Relaxed crystal structures

LiTi3C2 (P63/mmc), relaxed in r2SCAN:
{"group": "P6_3/mmc", "cell": {"a": 3.078, "c": 20.168}, "sites": [["Ti", "2a", 0, 0, 0], ["Ti", "4f", "1/3", "2/3", 0.1163], ["Li", "2b", 0, 0, 0.25], ["C", "4f", "1/3", "2/3", 0.5646]]}

LiTi3C2 (P63/mmc), no spin, relaxed in r2SCAN:
{"group": "P6_3/mmc", "cell": {"a": 3.077, "c": 20.193}, "sites": [["Ti", "2a", 0, 0, 0], ["Ti", "4f", "1/3", "2/3", 0.1162], ["Li", "2b", 0, 0, 0.25], ["C", "4f", "1/3", "2/3", 0.5646]]}

LiSc2TaC2 (P63/mmc), relaxed in r2SCAN:
{"group": "P6_3/mmc", "cell": {"a": 3.217, "c": 21.409}, "sites": [["Ta", "2a", 0, 0, 0], ["Sc", "4f", "1/3", "2/3", 0.1176], ["Li", "2b", 0, 0, 0.25], ["C", "4f", "1/3", "2/3", 0.5598]]}

LiSc2TaC2 (P63/mmc), no spin, relaxed in r2SCAN:
{"group": "P6_3/mmc", "cell": {"a": 3.213, "c": 21.611}, "sites": [["Ta", "2a", 0, 0, 0], ["Sc", "4f", "1/3", "2/3", 0.1162], ["Li", "2b", 0, 0, 0.25], ["C", "4f", "1/3", "2/3", 0.5594]]}

Ti3AuC2 (P63/mmc), relaxed in r2SCAN:
{"group": "P6_3/mmc", "cell": {"a": 3.075, "c": 18.54}, "sites": [["Ti", "2a", 0, 0, 0], ["Ti", "4f", "1/3", "2/3", 0.1284], ["Au", "2b", 0, 0, 0.25], ["C", "4f", "1/3", "2/3", 0.5699]]}

NaSc2TaC2 (P63/mmc), relaxed in r2SCAN:
{"group": "P6_3/mmc", "cell": {"a": 3.238, "c": 22.84}, "sites": [["Ta", "2a", 0, 0, 0], ["Sc", "4f", "1/3", "2/3", 0.109], ["Na", "2b", 0, 0, 0.25], ["C", "4f", "1/3", "2/3", 0.556]]}

NaSc2TaC2 (P63/mmc), no spin, relaxed in r2SCAN:
{"group": "P6_3/mmc", "cell": {"a": 3.238, "c": 22.887}, "sites": [["Ta", "2a", 0, 0, 0], ["Sc", "4f", "1/3", "2/3", 0.1086], ["Na", "2b", 0, 0, 0.25], ["C", "4f", "1/3", "2/3", 0.556]]}

LiSc2HfC2 (P63/mmc), relaxed in r2SCAN:
{"group": "P6_3/mmc", "cell": {"a": 3.298, "c": 22.18}, "sites": [["Hf", "2a", 0, 0, 0], ["Sc", "4f", "1/3", "2/3", 0.1145], ["Li", "2b", 0, 0, 0.25], ["C", "4f", "1/3", "2/3", 0.562]]}
